Relaxed surfaces of Zr2NbAl (Cmcm)

Miller indices refer to the conventional cell with roughly a = 6.4 Å, b = 10.0 Å, c = 4.9 Å. A slab's termination, or an adsorbate's site, needn't be the most stable one. Unless it was free, the lattice is the bulk crystal's, which may come from another functional.

A (110) slab (6 Al, 6 Nb and 12 Zr atoms), relaxed in r2SCAN:
24
Lattice="4.9404 0 0 0 5.9376 0 0 0 29.7392" pbc="T T F"
Zr 1.235 1.737 7.532
Al 1.235 4.773 7.774
Zr 3.705 3.542 8.544
Nb 3.705 0.671 8.796
Nb 1.235 2.896 10.133
Zr 1.235 0.022 10.32
Al 3.705 4.566 11.254
Zr 3.705 1.692 11.472
Zr 1.235 4.26 12.868
Al 1.235 1.375 13.064
Zr 3.705 0.029 14.007
Nb 3.705 3.052 14.105
Nb 1.235 5.354 15.634
Zr 1.235 2.44 15.733
Al 3.705 1.094 16.675
Zr 3.705 4.146 16.872
Zr 1.235 0.776 18.267
Al 1.235 3.84 18.485
Zr 3.705 2.446 19.419
Nb 3.705 5.51 19.606
Nb 1.235 1.797 20.943
Zr 1.235 4.864 21.195
Al 3.705 3.632 21.965
Zr 3.705 0.731 22.207

A (001) slab (6 Al, 6 Nb and 12 Zr atoms), relaxed in r2SCAN:
24
Lattice="5.9376 0 0 -2.4683 5.4002 0 0 0 27.3511" pbc="T T F"
Zr 1.697 0.772 7.537
Al 4.603 0.858 7.505
Zr 3.472 3.536 7.537
Nb 0.458 3.52 7.705
Zr -0.065 1.87 9.969
Nb 2.855 1.981 9.96
Al -1.134 4.543 9.951
Zr 1.741 4.682 9.969
Zr 1.706 0.736 12.437
Al 4.583 0.87 12.446
Zr 3.509 3.543 12.437
Nb 0.55 3.461 12.471
Zr -0.04 1.857 14.914
Nb 2.92 1.939 14.881
Al -1.113 4.53 14.905
Zr 1.764 4.665 14.914
Zr 1.728 0.718 17.382
Al 4.603 0.857 17.4
Nb 0.615 3.42 17.391
Zr 3.534 3.53 17.382
Nb 3.011 1.88 19.646
Zr -0.003 1.865 19.814
Al -1.133 4.543 19.847
Zr 1.772 4.628 19.814

A (221) slab (10 Al, 10 Nb and 20 Zr atoms), relaxed in r2SCAN:
40
Lattice="5.9376 0 0 2.4683 11.2603 0 0 0 24.8284" pbc="T T F"
Zr 2.539 4.871 7.558
Zr 6.729 10.516 7.603
Al 3.855 10.725 7.571
Zr 4.201 7.728 7.735
Zr 5.852 2.033 7.836
Nb 5.387 4.973 7.863
Al 7.142 7.506 7.911
Nb 3.021 1.904 7.971
Zr 2.404 9.311 9.844
Nb 5.351 9.287 9.843
Al 1.334 3.703 9.864
Nb 3.061 6.343 10.022
Zr 1.655 0.796 10.127
Zr 4.233 3.603 10.073
Al 4.547 0.669 10.16
Zr 5.965 6.31 10.225
Al 7.29 8.003 12.203
Zr 5.896 2.361 12.305
Zr 4.216 7.926 12.328
Nb 2.88 2.318 12.38
Nb 3.058 10.687 12.448
Zr 1.721 5.08 12.501
Zr 5.979 10.645 12.524
Al 4.585 5.003 12.625
Zr 5.91 6.696 14.603
Zr 1.814 0.95 14.701
Al 4.86 1.076 14.668
Nb 2.876 6.662 14.806
Zr 7.642 9.402 14.755
Zr 3.534 3.695 14.984
Nb 6.524 3.718 14.986
Al 4.604 9.302 14.965
Al 4.734 5.5 16.918
Nb 2.917 11.102 16.858
Nb 6.488 8.033 16.965
Zr 6.023 10.973 16.992
Zr 1.737 5.278 17.093
Zr 5.146 2.49 17.225
Al 2.083 2.281 17.257
Zr 3.398 8.135 17.27

A (010) slab (6 Al, 6 Nb and 12 Zr atoms), relaxed in r2SCAN:
24
Lattice="4.9404 0 0 0 6.4186 0 0 0 28.2289" pbc="T T F"
Al 3.705 0 7.546
Nb 3.705 3.209 8.037
Zr 1.235 1.554 8.063
Zr 1.235 4.865 8.063
Zr 3.705 1.526 10.217
Zr 3.705 4.893 10.217
Nb 1.235 3.209 10.499
Al 1.235 0 10.686
Al 3.705 3.209 12.532
Nb 3.705 0 12.766
Zr 1.235 1.676 13.071
Zr 1.235 4.742 13.071
Zr 3.705 1.676 15.158
Zr 3.705 4.742 15.158
Nb 1.235 0 15.463
Al 1.235 3.209 15.697
Al 3.705 0 17.543
Nb 3.705 3.209 17.73
Zr 1.235 1.526 18.012
Zr 1.235 4.893 18.012
Zr 3.705 1.554 20.166
Nb 1.235 3.209 20.192
Zr 3.705 4.865 20.166
Al 1.235 0 20.683

A (111) slab (6 Al, 6 Nb and 12 Zr atoms), relaxed in r2SCAN:
24
Lattice="5.9376 0 0 2.4683 7.3192 0 0 0 25.2667" pbc="T T F"
Zr 5.098 5.748 7.603
Nb 7.791 5.802 7.937
Zr 4.191 1.068 8.53
Al 1.218 0.696 8.703
Zr 6.765 3.622 9.338
Al 3.848 3.875 9.365
Nb 5.585 6.256 10.335
Zr 2.525 6.179 10.559
Zr 2.458 1.796 11.138
Nb 5.346 1.765 11.14
Al 7.036 4.154 12.277
Zr 4.186 4.276 12.257
Zr 6.688 7.027 13.009
Al 3.838 7.15 12.989
Nb 3.059 2.219 14.127
Zr 5.948 2.188 14.128
Zr 2.411 5.124 14.708
Nb 5.289 5.047 14.932
Al 4.558 0.11 15.901
Zr 1.641 0.362 15.929
Al 1.25 3.288 16.563
Zr 4.215 2.916 16.736
Nb 3.083 5.501 17.33
Zr 5.776 5.556 17.664
